Relaxed structures: amorphous SiO2/HfO2 with an oxide layer of 50% Ba and 50% Sn

Each slab has the added oxide between SiO2 below and HfO2 above. Learned potentials melted, quenched and relaxed it. DFT then relaxed only its middle, for up to 12 steps.

A slab (Ba4Hf24O108Si24Sn4), relaxed in r2SCAN:
164
Lattice="10.5 0 0 0 10.5 0 0 0 29" pbc="T T F"
O 4.412 6.795 5.016
O 7.144 5.593 5.117
O 6.762 8.245 5.155
O 9.366 8.758 5.164
O 7.743 0.365 5.35
O 1.712 7.989 5.346
Si 6.051 6.814 5.531
O 9.973 4.476 5.598
O 1.966 5.513 5.552
Si 2.872 6.86 5.737
Si 7.913 9.271 5.745
O 7.751 3.126 5.895
Si 8.308 4.665 5.921
O 5.55 1.588 6.026
Si 0.274 8.526 5.984
Si 7.18 1.645 6.225
Si 0.908 4.649 6.458
O 0.64 10.018 6.475
O 3.124 0.401 6.576
O 1.903 3.441 6.981
Si 4.538 0.977 7.143
O 5.881 6.712 7.143
O 10.245 7.582 7.184
O 8.402 5.485 7.318
O 3.268 7.054 7.314
Si 1.796 0.036 7.446
O 7.734 9.245 7.393
O 4.245 4.676 7.518
O 7.498 1.3 7.803
O 0.429 5.288 7.89
Si 4.544 6.226 7.901
Si 3.195 3.532 7.993
Si 9.655 6.299 7.969
O 5.365 10.351 7.994
O 4.045 2.17 8.101
O 1.057 1.199 8.341
Si 6.973 10.341 8.352
O 2.264 9.379 8.492
O 9.696 3.02 9.165
O 5.043 6.125 9.415
O 2.64 3.988 9.491
O 9.351 6.649 9.463
Si 0.187 1.796 9.584
O 7.038 10.245 9.951
Sn 7.892 3.015 10.143
Si 2.297 8.978 10.063
O 9.73 0.656 10.219
O 3.191 7.616 10.362
O 7.253 7.727 10.445
O 0.76 8.819 10.518
O 7.298 5.296 10.599
O 1.27 2.264 10.743
Si 8.336 6.565 10.673
Si 5.595 5.506 10.79
Si 1.858 3.794 10.953
O 3.268 9.882 11.019
Si 7.043 9.143 11.167
O 5.262 4.029 11.292
O 0.56 4.727 11.364
Si 4.145 8.147 11.609
Sn 10.166 9.93 11.723
O 5.547 9.096 11.827
Ba 4.506 1.504 11.894
O 4.993 6.579 11.904
O 8.61 2.969 11.972
O 9.254 6.586 11.975
O 8.292 9.348 12.129
O 2.874 3.868 12.194
Si 10.459 5.631 12.595
O 1.245 6.523 13.035
O 3.326 8.21 13.034
O 9.935 0.894 13.076
Si 8.687 1.909 13.136
O 0.743 9.111 13.197
O 7.245 1.164 13.396
Hf 4.424 4.638 13.454
Si 1.794 7.933 13.592
O 6.482 4.657 13.784
O 9.731 5.034 13.906
O 4.3 2.795 14.255
O 8.801 2.601 14.628
O 3.971 5.873 14.809
Hf 7.991 4.643 14.901
O 1.907 8.021 15.169
Ba 4.77 8.478 15.318
Sn 7.212 1.413 15.422
O 5.437 0.567 15.527
Ba 0.174 10.164 15.458
Sn 3.853 1.763 15.914
O 2.602 0.238 16.059
O 7.646 6.194 16.099
O 7.117 3.227 16.343
O 8.156 10.46 16.42
O 2.804 3.312 16.63
Ba 2.378 6.273 16.841
O 3.651 8.571 17.747
O 6.192 8.345 17.843
O 0.886 8.974 17.819
O 4.101 1.226 17.904
Hf 7.297 6.56 17.992
O 9.332 2.517 18.141
Si 2.163 3.169 18.134
O 1.063 4.397 18.058
O 5.974 4.903 18.087
Hf 2.555 10.183 18.135
O 1.471 1.648 18.236
O 6.747 1.326 18.306
Hf 7.569 9.883 18.259
Hf 7.356 3.311 18.402
O 8.689 8.019 18.467
O 8.584 5.122 18.598
O 3.385 3.535 19.18
O 3.668 6.57 19.447
Hf 10.374 8.544 19.45
O 9.127 10.322 19.406
Hf 4.773 8.281 19.462
Hf 5.129 1.19 19.579
Hf 10.405 1.419 19.62
Hf 10.302 4.753 19.573
Hf 4.737 4.951 19.672
O 3.776 10.096 19.812
O 8.872 2.951 19.897
O 0.536 6.624 19.909
O 6.051 3.127 20.041
O 6.225 6.668 20.011
O 6.294 9.986 19.988
O 1.083 10.189 20.056
O 0.932 3.126 20.18
O 5.03 1.369 21.724
O 10.284 1.368 21.7
O 5.029 4.868 21.723
O 10.283 4.867 21.7
O 5.029 8.368 21.724
O 10.282 8.367 21.7
O 2.312 1.361 21.91
O 7.557 1.37 21.908
O 2.311 4.863 21.907
O 7.556 4.868 21.909
O 2.312 8.364 21.91
O 7.554 8.369 21.91
Hf 1.197 3.112 22.185
Hf 6.442 3.118 22.206
Hf 1.197 6.613 22.186
Hf 6.442 6.617 22.206
Hf 1.197 10.113 22.188
Hf 6.442 10.119 22.205
Hf 3.777 1.362 23.307
Hf 9.034 1.367 23.288
Hf 3.776 4.862 23.305
Hf 9.034 4.866 23.288
Hf 3.777 8.362 23.307
Hf 9.033 8.367 23.288
O 2.629 3.112 23.723
O 5.073 3.116 23.681
O 7.888 3.119 23.724
O 10.328 3.114 23.656
O 2.629 6.612 23.724
O 5.073 6.614 23.68
O 7.887 6.617 23.722
O 10.326 6.618 23.655
O 2.629 10.112 23.728
O 5.072 10.116 23.68
O 7.886 10.12 23.723
O 10.325 10.117 23.656

A slab (Ba4Hf24O108Si24Sn4), relaxed in r2SCAN:
164
Lattice="10.5 0 0 0 10.5 0 0 0 29" pbc="T T F"
O 4.008 6.889 5.059
O 0.987 2.714 5.197
O 1.86 5.415 5.185
O 1.375 8.033 5.242
O 0.278 0.039 5.389
O 5.607 4.732 5.429
O 6.736 7.254 5.443
O 9.162 8.438 5.597
Si 2.464 6.873 5.655
O 5.872 1.86 5.78
Si 0.933 4.253 5.818
Si 5.41 6.345 5.753
O 9.908 4.815 5.924
Si 0.179 8.973 5.896
Si 1.073 1.298 6.048
O 6.916 9.828 6.042
Si 6.163 3.413 6.246
Si 7.649 8.38 6.234
O 2.594 0.757 6.269
O 7.766 3.491 6.265
Si 6.219 0.589 6.777
Si 8.824 4.387 7.064
O 1.383 4.031 7.348
O 2.664 7.051 7.275
O 5.21 6.527 7.351
O 4.829 0.07 7.473
O 0.377 8.959 7.494
O 0.527 1.597 7.578
Si 3.307 0.58 7.724
O 5.564 3.476 7.747
O 8.032 5.595 7.744
O 7.77 8.082 7.845
O 7.292 1.156 7.889
Si 3.836 6.4 8.202
O 3.392 2.081 8.347
Si 0.557 3.048 8.326
O 9.531 3.603 8.305
O 3.46 4.846 8.325
Si 4.21 3.451 8.611
O 2.446 10.055 8.687
Si 7.793 6.757 8.787
Si 0.941 9.491 8.969
Si 7.517 0.991 9.506
O 3.939 7.294 9.534
O 9.066 6.502 9.744
O 6.446 6.656 9.65
O 8.911 0.249 9.858
O 0.996 3.05 9.874
O 0.33 8.318 9.921
O 0.803 0.192 10.113
O 6.391 10.446 10.053
O 4.658 3.462 10.168
O 7.593 2.331 10.413
Si 5.191 7.093 10.552
Si 9.548 7.671 10.716
O 8.144 8.526 10.883
Si 10.01 0.285 11.058
O 6.937 4.55 11.307
Si 6.838 9.447 11.291
Si 0.387 3.086 11.413
Si 5.326 4.356 11.371
O 5.556 8.388 11.434
O 9.547 4.051 11.451
O 4.732 5.851 11.469
Si 8.048 3.393 11.589
O 10.021 1.71 11.783
O 10.064 7.207 12.163
O 10.048 9.805 12.34
Ba 3.513 1.383 12.367
O 1.559 3.054 12.466
O 4.938 3.481 12.64
O 6.966 10.247 12.633
O 7.811 2.931 13.164
Si 10.319 8.428 13.258
O 1.392 8.453 13.609
Hf 6.157 3.373 14.266
O 6.224 5.376 14.359
O 9.218 8.281 14.402
Ba 6.354 8.758 14.528
O 4.84 1.897 14.575
Ba 10.198 1.55 14.72
O 3.62 10.023 14.803
O 0.413 3.889 15.347
O 3.771 4.334 15.44
Ba 9.048 5.916 15.415
O 4.035 7.322 15.374
Sn 2.355 8.552 15.364
Sn 1.954 4.831 15.943
Hf 5.097 5.796 15.922
O 1.304 6.803 15.906
O 1.044 10.087 15.892
Sn 4.228 0.903 16.112
O 6.59 3.51 16.265
O 6.038 0.031 16.385
O 6.779 6.89 16.588
O 2.716 1.215 17.395
O 2.516 8.651 17.626
O 10.252 1.427 17.712
O 2.64 5.419 17.736
O 10.349 5.635 17.814
Hf 1.108 10.434 17.84
O 5.011 1.788 17.973
O 10.49 8.612 18.044
O 5.347 5.266 18.061
Sn 1.306 7.005 18.066
Hf 6.385 3.339 18.241
O 5.076 8.714 18.175
Hf 6.247 10.473 18.344
Hf 6.425 7.208 18.508
O 7.603 9.048 18.628
O 8.217 3.857 18.764
O 7.45 1.5 18.865
Hf 9.346 1.876 19.401
Hf 3.586 1.712 19.513
Hf 3.758 5.14 19.523
Hf 9.465 5.199 19.527
O 8.069 6.732 19.502
O 2.712 3.435 19.577
Hf 9.271 8.564 19.601
Hf 3.626 8.739 19.558
O 2.438 10.453 19.596
O 2.612 6.969 19.683
O 10.096 10.481 19.945
O 5.043 0.02 20.018
O 5.233 3.494 19.992
O 10.409 3.456 20.069
O 5.112 6.945 20.069
O 0.02 6.979 20.078
O 3.945 1.714 21.686
O 9.196 1.717 21.675
O 3.945 5.213 21.686
O 9.199 5.219 21.672
O 3.941 8.721 21.687
O 9.195 8.728 21.672
O 1.227 1.718 21.878
O 6.473 1.715 21.88
O 1.228 5.215 21.874
O 6.473 5.218 21.872
O 1.224 8.72 21.879
O 6.471 8.718 21.873
Hf 0.113 3.466 22.157
Hf 5.36 3.466 22.166
Hf 0.114 6.967 22.155
Hf 5.359 6.967 22.167
Hf 0.111 10.47 22.16
Hf 5.357 10.467 22.169
Hf 2.697 1.715 23.272
Hf 7.951 1.716 23.263
Hf 2.696 5.213 23.27
Hf 7.949 5.218 23.257
Hf 2.695 8.716 23.273
Hf 7.948 8.718 23.259
O 3.993 3.462 23.642
O 9.244 3.468 23.628
O 3.994 6.965 23.643
O 9.246 6.97 23.625
O 3.993 10.466 23.648
O 9.244 10.47 23.635
O 1.549 3.467 23.694
O 6.804 3.47 23.688
O 1.551 6.964 23.688
O 6.805 6.969 23.686
O 1.549 10.468 23.693
O 6.803 10.465 23.692

A slab (Ba4Hf24O108Si24Sn4), relaxed in r2SCAN:
164
Lattice="10.5 0 0 0 10.5 0 0 0 30" pbc="T T F"
O 7.545 0.778 5.399
O 10.329 0.141 5.515
O 1.851 8.677 5.627
O 4.796 1.503 5.743
O 2.401 5.958 5.845
O 2.276 0.732 5.893
O 6.737 3.185 5.911
Si 8.825 0.057 6.128
O 4.416 7.71 6.128
O 8.548 8.969 6.123
Si 6.364 1.635 6.156
Si 1.202 10.078 6.221
O 6.147 5.694 6.323
Si 2.773 7.508 6.28
O 2.776 3.269 6.403
Si 3.366 1.736 6.51
Si 2.027 4.667 6.813
O 0.393 4.509 6.859
Si 6.69 4.343 7.024
O 9.346 6.672 7.064
Si 5.548 6.995 7.085
Si 8.456 7.984 7.388
O 8.212 4.478 7.566
O 6.854 7.806 7.597
O 8.913 0.657 7.66
O 6.475 1.238 7.739
Si 9.656 5.201 7.675
O 0.888 9.844 7.811
O 2.497 7.604 7.88
O 3.584 1.217 8.026
O 5.593 3.934 8.166
O 2.55 5.073 8.301
O 4.798 6.534 8.445
Si 7.773 1.135 8.722
O 9.142 8.653 8.693
Si 3.217 6.475 8.791
Si 0.05 9.358 9.113
O 10.115 5.268 9.222
O 8.263 2.544 9.378
Si 3.84 1.251 9.584
Si 5.303 3.725 9.753
O 7.355 0.23 9.999
O 5.174 2.114 9.956
O 0.889 8.288 10.013
O 10.226 0.072 10.147
O 2.54 2.036 10.174
O 4.066 10.301 10.229
O 3.146 6.691 10.368
O 3.949 4.198 10.527
O 6.614 4.343 10.494
Si 7.88 3.344 10.74
Si 10.378 5.02 10.785
O 1.288 4.266 10.989
Si 2.622 3.391 11.069
O 9.152 4.109 11.348
Si 7.247 0.662 11.58
O 10.367 6.418 11.57
Si 0.73 7.794 11.569
O 7.26 2.28 11.781
Si 4.42 9.949 11.789
Si 10.131 10.476 11.775
O 4.486 8.372 11.945
Si 3.535 7.028 11.95
O 5.879 0.077 12.203
O 8.628 0.233 12.29
O 0.671 1.089 12.335
O 10.452 8.996 12.313
O 2.063 7.582 12.424
O 3.247 0.186 12.647
O 2.752 2.785 12.594
O 4.125 5.922 12.891
Si 2.132 1.307 13.031
Ba 5.44 3.848 13.94
O 1.834 1.22 14.6
O 7.19 2.125 14.688
O 4.734 9.761 15.151
O 7.865 9.886 15.221
Sn 6.252 0.588 15.416
Ba 9.552 1.792 15.613
O 4.51 1.877 15.61
Sn 3.15 0.284 15.797
Ba 4.278 7.258 16.145
O 2.167 9.05 16.084
O 5.25 4.448 16.421
O 2.41 4.171 16.671
O 9.627 4.161 16.717
O 9.561 7.674 16.915
O 6.646 7.653 16.991
Hf 7.989 9.028 16.999
Hf 4.024 3.17 17.248
Sn 0.712 4.97 17.326
Sn 0.688 8.652 17.314
O 6.605 0.25 17.365
O 9.92 10.351 17.406
O 2.77 1.173 17.483
O 1.61 6.722 17.833
Ba 6.725 5.585 18.372
O 4.78 1.908 18.927
O 4.328 7.03 18.912
O 4.266 4.336 19
O 8.139 1.78 19.129
O 1.288 9.419 19.072
O 8.05 9.55 19.139
O 1.199 4.462 19.198
O 4.552 9.822 19.24
O 0.95 1.582 19.297
Hf 6.311 0.513 19.396
Hf 9.739 0.533 19.457
Hf 2.833 0.576 19.47
Hf 2.869 5.752 19.491
O 9.828 7.345 20.336
O 6.47 7.261 20.456
Hf 4.654 8.287 20.535
Hf 0.948 3.105 20.718
Hf 4.679 3.172 20.681
Hf 8.097 8.307 20.749
O 2.902 2.064 20.797
Hf 8.1 3.044 20.828
O 2.679 7.234 20.822
Hf 0.995 8.355 20.79
O 6.313 1.878 20.947
O 6.413 4.395 21.031
O 9.774 1.88 21.07
O 9.714 4.364 21.121
O 6.346 9.718 21.121
O 9.864 9.784 21.126
O 2.895 4.565 21.183
O 2.725 9.796 21.151
O 1.068 3.333 22.812
O 4.569 3.332 22.809
O 8.072 3.334 22.807
O 1.061 8.584 22.805
O 4.57 8.582 22.805
O 8.08 8.584 22.805
O 1.068 0.611 22.999
O 4.569 0.608 23
O 8.071 0.611 22.996
O 1.067 5.859 23.001
O 4.568 5.857 23.001
O 8.069 5.86 22.996
Hf 2.816 4.743 23.294
Hf 6.319 4.744 23.291
Hf 9.817 4.742 23.292
Hf 2.816 9.997 23.288
Hf 6.322 9.995 23.286
Hf 9.819 9.992 23.29
Hf 1.068 2.077 24.394
Hf 4.57 2.079 24.391
Hf 8.071 2.078 24.39
Hf 1.066 7.331 24.389
Hf 4.569 7.33 24.388
Hf 8.071 7.33 24.387
O 2.818 0.931 24.815
O 6.32 0.93 24.814
O 9.819 0.927 24.817
O 2.819 3.373 24.767
O 6.321 3.372 24.762
O 9.815 3.37 24.766
O 2.817 6.184 24.816
O 6.319 6.182 24.815
O 9.816 6.178 24.817
O 2.815 8.623 24.756
O 6.321 8.622 24.756
O 9.819 8.621 24.767

A slab (Ba4Hf24O108Si24Sn4), relaxed in r2SCAN:
164
Lattice="10.5 0 0 0 10.5 0 0 0 29" pbc="T T F"
O 3.939 5.173 5.033
O 6.318 6.711 5.01
O 8.316 8.392 5.189
O 9.181 1.003 5.33
O 1.421 1.264 5.264
O 1.202 4.577 5.328
O 3.978 0.631 5.465
O 8.992 4.563 5.527
O 10.44 6.802 5.536
O 5.67 9.144 5.497
O 0.269 9.429 5.465
O 6.534 1.057 5.689
Si 5.37 5.598 5.702
Si 0.126 0.5 5.848
Si 6.825 8.054 5.771
O 6.305 4.277 5.858
Si 2.709 4.539 5.921
Si 9.786 8.22 5.895
Si 10.389 5.257 6.009
Si 5.329 0.082 6.139
Si 2.78 1.459 6.133
O 3.137 3.019 6.218
Si 7.97 1.132 6.412
Si 7.769 4.099 6.516
O 8.038 2.604 7.047
O 4.993 6.322 7.102
O 2.613 5.385 7.305
O 7.034 8.044 7.4
O 0.086 0.824 7.46
O 9.595 8.329 7.51
O 8.042 10.459 7.523
O 2.591 0.856 7.634
O 10.423 5.112 7.644
O 5.168 0.045 7.762
O 7.86 4.992 7.866
Si 3.793 6.082 8.146
Si 8.206 8.943 8.089
Si 1.27 0.757 8.561
Si 9.235 4.966 8.736
O 3.418 7.441 8.931
O 4.449 4.836 8.987
Si 5.039 0.58 9.302
O 1.364 9.885 9.432
O 4.418 2.11 9.534
O 0.829 1.821 9.639
O 8.182 8.94 9.661
O 9.673 3.806 9.759
O 6.535 0.643 9.925
O 9.014 6.149 9.865
Si 3.857 3.68 10.002
O 2.31 3.947 10.146
O 4.348 9.743 10.078
Si 3.833 8.196 10.326
Si 10.189 2.505 10.529
O 8.823 1.688 10.748
Si 1.206 9.402 10.967
O 4.76 7.092 11.091
Si 7.452 0.974 11.22
O 2.425 8.327 11.207
O 10.29 8.657 11.212
Si 8.676 8.867 11.179
O 6.872 5.382 11.3
Si 8.321 6.077 11.345
O 4.53 4.304 11.416
O 3.103 1.788 11.819
Si 5.34 5.675 11.782
O 8.037 7.585 11.883
O 8.048 10.127 11.948
O 0.482 2.649 11.966
O 1.191 0.053 12.107
Ba 1.609 5.274 12.08
O 6.529 1.75 12.274
Si 1.653 1.586 12.502
O 9.354 5.503 12.467
Sn 4.715 1.263 12.901
O 5.196 5.909 13.366
O 4.483 10.017 13.645
O 1.748 1.702 14.097
O 4.571 2.728 14.147
Sn 9.235 6.274 14.376
O 2.53 5.16 14.585
O 0.542 6.978 14.82
Ba 2.184 9.256 15.019
Hf 4.317 5.687 15.136
O 7.725 7.162 15.076
O 9.851 4.579 15.226
Sn 3.097 2.548 15.425
Ba 6.349 9.304 15.514
O 3.925 7.387 15.999
Hf 1.026 5.307 16.123
O 3.245 0.762 16.257
O 4.401 4.06 16.274
O 7.793 0.774 16.42
O 1.845 3.454 16.648
Ba 8.02 3.418 16.701
O 2.342 5.79 17.703
O 10.309 5.959 17.706
O 2.294 9.107 17.823
O 9.818 1.97 17.924
O 7.555 5.798 17.874
O 7.511 8.925 17.919
O 10.043 9.111 17.9
O 4.853 9.218 17.926
Hf 8.707 0.239 18.027
O 4.46 2.172 18.119
Hf 3.521 0.291 18.188
Hf 3.592 4.093 18.222
O 4.813 5.76 18.17
Hf 3.545 7.479 18.243
Hf 8.699 7.33 18.341
O 7.075 3.609 19.152
O 7.149 0.548 19.342
O 1.873 0.662 19.265
O 1.919 3.804 19.34
Hf 0.857 9.206 19.414
Hf 0.471 2.256 19.496
Hf 6.322 5.519 19.466
Hf 0.833 5.645 19.475
Hf 6.163 9.095 19.517
Sn 5.886 2.114 19.597
O 1.995 7.399 19.639
O 7.292 7.355 19.864
O 9.983 7.375 19.945
O 4.7 7.607 19.944
O 9.951 0.348 19.978
O 4.694 0.368 19.981
O 4.689 3.954 19.999
O 10.007 4.026 20.001
O 0.634 2.172 21.622
O 5.885 2.172 21.624
O 0.635 5.681 21.62
O 5.885 5.678 21.624
O 0.636 9.179 21.621
O 5.885 9.178 21.624
O 3.357 2.182 21.818
O 8.607 2.183 21.818
O 3.358 5.681 21.819
O 8.606 5.682 21.816
O 3.357 9.181 21.817
O 8.609 9.18 21.817
Hf 4.473 0.431 22.107
Hf 9.723 0.431 22.105
Hf 4.472 3.932 22.11
Hf 9.72 3.933 22.107
Hf 4.472 7.433 22.108
Hf 9.723 7.431 22.105
Hf 1.887 2.178 23.206
Hf 7.137 2.179 23.208
Hf 1.886 5.68 23.206
Hf 7.138 5.68 23.209
Hf 1.887 9.18 23.206
Hf 7.139 9.18 23.208
O 0.594 0.431 23.578
O 3.034 0.43 23.631
O 5.845 0.432 23.58
O 8.285 0.43 23.631
O 0.594 3.933 23.576
O 3.035 3.93 23.634
O 5.844 3.93 23.582
O 8.285 3.932 23.634
O 0.593 7.433 23.578
O 3.035 7.43 23.632
O 5.844 7.434 23.58
O 8.286 7.429 23.632

A slab (Ba4Hf24O108Si24Sn4), relaxed in r2SCAN:
164
Lattice="10.5 0 0 0 10.5 0 0 0 30" pbc="T T F"
O 1.486 5.811 5.364
O 2.027 2.975 5.62
O 1.448 0.438 5.658
O 0.643 8.482 5.721
O 9.312 0.175 6.039
O 3.98 1.221 6.035
O 10.128 4.132 6.117
Si 1.259 4.335 6.078
O 6.756 0.891 6.201
Si 1.515 7.2 6.273
O 5.111 9.277 6.282
Si 0.287 9.986 6.28
Si 2.407 1.551 6.354
O 3.102 7.544 6.487
Si 5.26 0.381 6.606
Si 8.188 0.898 7.013
Si 4.492 8.036 7.165
O 8.543 2.497 7.34
O 7.865 5.227 7.294
Si 9.067 4.085 7.372
O 5.612 6.841 7.361
O 1.867 4.511 7.581
O 0.76 6.857 7.679
O 0.387 9.993 7.903
O 2.063 1.444 7.984
O 5.217 0.581 8.207
Si 6.961 6.324 8.159
O 8.077 10.421 8.358
Si 0.943 5.465 8.501
O 10.018 4.666 8.623
O 7.754 7.709 8.592
O 4.125 8.691 8.622
Si 0.948 0.635 8.905
O 10.166 1.593 9.289
Si 7.738 9.156 9.309
Si 4.861 9.972 9.315
O 6.639 5.536 9.505
O 8.02 3.196 9.884
O 1.609 5.574 9.941
O 6.258 9.396 9.947
O 1.637 0.129 10.247
Si 9.29 2.306 10.439
Si 7.092 4.362 10.512
O 4.066 0.021 10.594
O 8.743 9.045 10.587
O 5.639 3.896 11.046
O 10.262 3.207 11.33
O 8.616 1.223 11.441
Si 2.755 0.515 11.531
Si 2.032 5.708 11.483
O 3.661 5.664 11.584
O 7.949 5 11.733
O 2.108 2.02 11.775
O 1.417 7.104 11.971
Si 8.441 8.804 12.147
Si 4.784 4.662 12.193
Si 0.997 3.024 12.359
O 7.461 7.52 12.387
O 1.56 4.53 12.465
O 2.237 9.762 12.507
Si 7.764 1.075 12.799
O 6.408 1.909 12.766
O 7.441 9.95 12.824
O 4.009 0.839 12.883
Si 7.397 5.951 12.921
O 5.76 5.716 12.989
Ba 4.789 8.648 12.995
O 9.738 8.698 13.086
O 4.298 3.506 13.19
Hf 1.244 8.394 13.374
Si 4.922 2.007 13.524
O 0.456 2.565 13.798
O 8.622 1.395 14.119
O 8.03 5.799 14.339
O 2.709 7.55 14.36
Si 9.95 1.96 14.907
O 5.229 1.952 15.085
Ba 8.061 8.302 15.322
O 0.16 0.764 15.692
O 5.214 8.262 15.847
O 9.347 3.052 15.955
Ba 6.727 4.207 16.054
Sn 3.316 7.695 16.291
O 2.493 9.52 16.269
O 10.317 8.519 16.411
O 1.426 3.644 16.815
O 4.35 5.958 16.794
Ba 4.614 0.418 16.969
O 1.796 6.504 17.005
O 7.501 6.488 17.106
Hf 0.896 10.256 17.252
O 6.981 9.265 17.457
Sn 2.815 4.79 17.582
Sn 10.173 3.559 17.716
Hf 5.971 7.393 17.785
Sn 0.15 7.267 17.883
O 2.212 0.962 18.213
O 8.243 3.739 18.329
O 4.299 3.746 18.388
O 4.042 8.15 18.427
O 9.655 0.366 18.514
O 10.255 5.445 18.599
O 1.217 8.759 18.767
Hf 7.939 9.602 19.114
O 9.312 8.111 19.218
O 5.943 5.827 19.404
O 4.69 0.95 19.527
O 0.346 2.899 19.559
O 2.277 4.933 19.572
O 7.488 0.98 19.835
Hf 7.625 4.714 19.93
O 6.333 8.537 19.854
Hf 2.679 1.17 20.078
Hf 4.303 4.674 20.21
Hf 9.634 1.401 20.318
Hf 4.426 8.293 20.363
O 0.915 0.27 20.627
O 6.059 3.529 20.577
Hf 0.409 5.151 20.583
Hf 0.233 8.806 20.583
Hf 5.922 1.627 20.801
O 0.943 6.938 20.817
O 8.855 5.948 20.87
O 3.441 2.877 21.009
O 8.661 3.097 21.032
O 3.782 6.536 21.006
O 3.373 9.896 20.994
O 8.994 9.923 21.032
O 4.826 1.27 22.622
O 10.073 1.279 22.61
O 4.83 4.772 22.62
O 10.075 4.777 22.614
O 4.83 8.264 22.625
O 10.078 8.274 22.614
O 2.3 1.265 22.806
O 7.546 1.28 22.814
O 2.3 4.764 22.808
O 7.548 4.782 22.819
O 2.304 8.264 22.813
O 7.548 8.276 22.817
Hf 3.416 3.017 23.099
Hf 8.662 3.029 23.099
Hf 3.418 6.513 23.103
Hf 8.664 6.528 23.103
Hf 3.416 10.016 23.104
Hf 8.661 10.029 23.097
Hf 0.826 1.267 24.194
Hf 6.078 1.275 24.207
Hf 0.827 4.765 24.197
Hf 6.077 4.775 24.209
Hf 0.828 8.265 24.198
Hf 6.079 8.272 24.212
O 1.975 3.013 24.621
O 4.783 3.024 24.576
O 7.226 3.026 24.63
O 10.034 3.025 24.57
O 1.973 6.512 24.622
O 4.78 6.516 24.585
O 7.226 6.528 24.635
O 10.032 6.523 24.576
O 1.971 10.015 24.621
O 4.78 10.022 24.583
O 7.223 10.026 24.627
O 10.03 10.028 24.568

A slab (Ba4Hf24O108Si24Sn4), relaxed in r2SCAN:
164
Lattice="10.5 0 0 0 10.5 0 0 0 30" pbc="T T F"
O 3.78 10.468 5.385
O 1.109 0.936 5.464
O 6.567 9.819 5.644
O 9.047 0.356 5.675
O 8.426 7.992 5.802
Si 2.573 0.771 6.145
Si 8.095 9.594 6.176
Si 10.237 1.318 6.299
O 10.096 2.97 6.309
O 6.473 6.124 6.301
Si 5.128 10.182 6.309
O 3.135 2.263 6.483
O 8.878 5.301 6.548
Si 7.968 6.648 6.658
O 5.051 3.951 6.829
O 5.435 1.147 6.991
O 4.681 8.892 7.195
Si 4.541 2.48 7.28
Si 9.962 4.317 7.272
Si 5.628 5.337 7.452
O 0.673 5.413 7.551
O 2.347 10.496 7.581
O 8.275 9.634 7.789
O 10.433 0.871 7.854
O 2.32 7.533 7.97
O 4.578 6.407 8.059
O 7.896 7.128 8.227
Si 3.906 7.888 8.208
Si 0.96 6.769 8.445
O 10.276 7.886 8.432
Si 1.273 0.52 8.685
O 9.624 3.639 8.718
O 6.603 4.826 8.65
Si 8.754 8.41 8.741
O 4.354 2.448 8.886
Ba 7.673 1.418 9.242
O 1.558 1.842 9.603
O 4.367 8.445 9.66
O 1.068 6.507 9.996
O 1.186 10.015 9.956
Si 6.828 5.364 10.191
O 8.635 9.058 10.165
Si 9.618 3.901 10.406
O 6.478 6.933 10.354
Si 4.423 1.871 10.521
O 8.354 4.928 10.575
O 5.914 1.429 10.678
Si 1.753 0.789 10.9
O 3.09 5.222 10.86
Si 5.405 8.065 10.859
O 3.357 0.666 10.968
O 0.531 4.293 10.993
O 9.242 2.468 11.147
O 5.756 4.6 11.089
Si 1.534 5.601 11.257
O 6.358 9.309 11.319
O 3.923 2.958 11.63
Si 7.957 9.256 11.646
Si 4.261 4.528 11.727
O 8.64 0.159 12.095
O 0.742 1.011 12.118
O 4.511 7.538 12.066
Si 9.658 1.424 12.428
O 8.281 7.937 12.479
O 1.369 6.203 12.672
O 4.369 5.181 13.209
Si 4.684 6.772 13.493
O 9.539 1.943 13.905
O 6.214 6.946 13.963
Si 7.788 7.355 13.967
O 8.628 6.084 14.361
O 3.726 7.425 14.547
Ba 0.312 7.515 14.473
O 8.131 8.674 14.837
O 2.209 9.012 15.788
O 1.162 1.562 15.905
Sn 9.553 1.917 15.985
O 7.58 2.421 15.971
Si 3.029 7.589 16.025
O 1.903 6.461 16.107
Ba 7.467 5.038 16.472
O 6.567 10.335 16.532
Ba 2.067 4.078 16.704
Sn 2.193 0.179 16.823
Hf 5.899 1.674 16.806
Sn 8.108 9.203 16.776
O 9.589 0.119 16.923
O 4.092 0.689 16.896
O 9.896 3.597 16.986
O 4.946 3.495 17.096
O 4.163 7.514 17.144
O 8.995 7.434 17.169
O 2.536 9.772 18.561
O 5.851 1.746 18.838
O 3.297 5.322 18.817
O 8.009 9.47 18.764
O 0.541 1.89 18.938
O 8.487 1.973 18.881
O 8.538 5.313 18.865
O 0.57 5.433 18.852
O 5.865 5.489 18.881
O 3.265 2.064 18.953
Sn 9.729 7.058 19.042
O 0.127 8.906 19.032
Hf 4.523 7.052 19.064
O 5.336 8.963 19.101
Hf 9.723 3.632 19.176
Hf 4.519 3.711 19.152
Hf 4.319 0.249 19.257
Hf 9.611 0.264 19.272
O 2.935 7.382 20.27
Hf 1.885 5.478 20.41
Hf 7.168 5.466 20.448
O 8.195 7.317 20.374
Hf 1.674 9.027 20.401
Hf 6.937 9.012 20.432
Hf 7.16 1.941 20.485
Hf 1.888 2.004 20.479
O 8.272 3.687 20.71
O 3.008 3.762 20.72
O 3.004 0.193 20.791
O 8.263 0.23 20.817
O 0.483 3.721 20.841
O 5.745 3.664 20.809
O 0.449 0.227 20.886
O 5.693 0.28 20.896
O 0.471 7.157 20.87
O 5.727 7.155 20.888
O 1.601 1.968 22.553
O 6.854 1.968 22.559
O 1.604 5.464 22.551
O 6.853 5.469 22.559
O 1.603 8.965 22.553
O 6.856 8.965 22.557
O 9.574 1.969 22.747
O 9.576 5.471 22.746
O 9.578 8.969 22.747
O 4.328 1.97 22.755
O 4.327 5.471 22.753
O 4.326 8.972 22.755
Hf 0.191 0.221 23.035
Hf 5.442 0.221 23.046
Hf 0.191 3.72 23.033
Hf 5.442 3.722 23.044
Hf 0.192 7.22 23.034
Hf 5.44 7.223 23.045
Hf 2.855 1.969 24.139
Hf 8.108 1.967 24.141
Hf 2.854 5.467 24.139
Hf 8.11 5.47 24.14
Hf 2.853 8.969 24.14
Hf 8.11 8.966 24.141
O 1.562 0.219 24.508
O 6.816 0.219 24.515
O 1.561 3.72 24.507
O 6.815 3.722 24.516
O 1.561 7.22 24.508
O 6.814 7.224 24.515
O 4.002 0.22 24.57
O 9.257 0.218 24.562
O 4.003 3.72 24.567
O 9.255 3.72 24.559
O 4 7.22 24.568
O 9.258 7.218 24.564
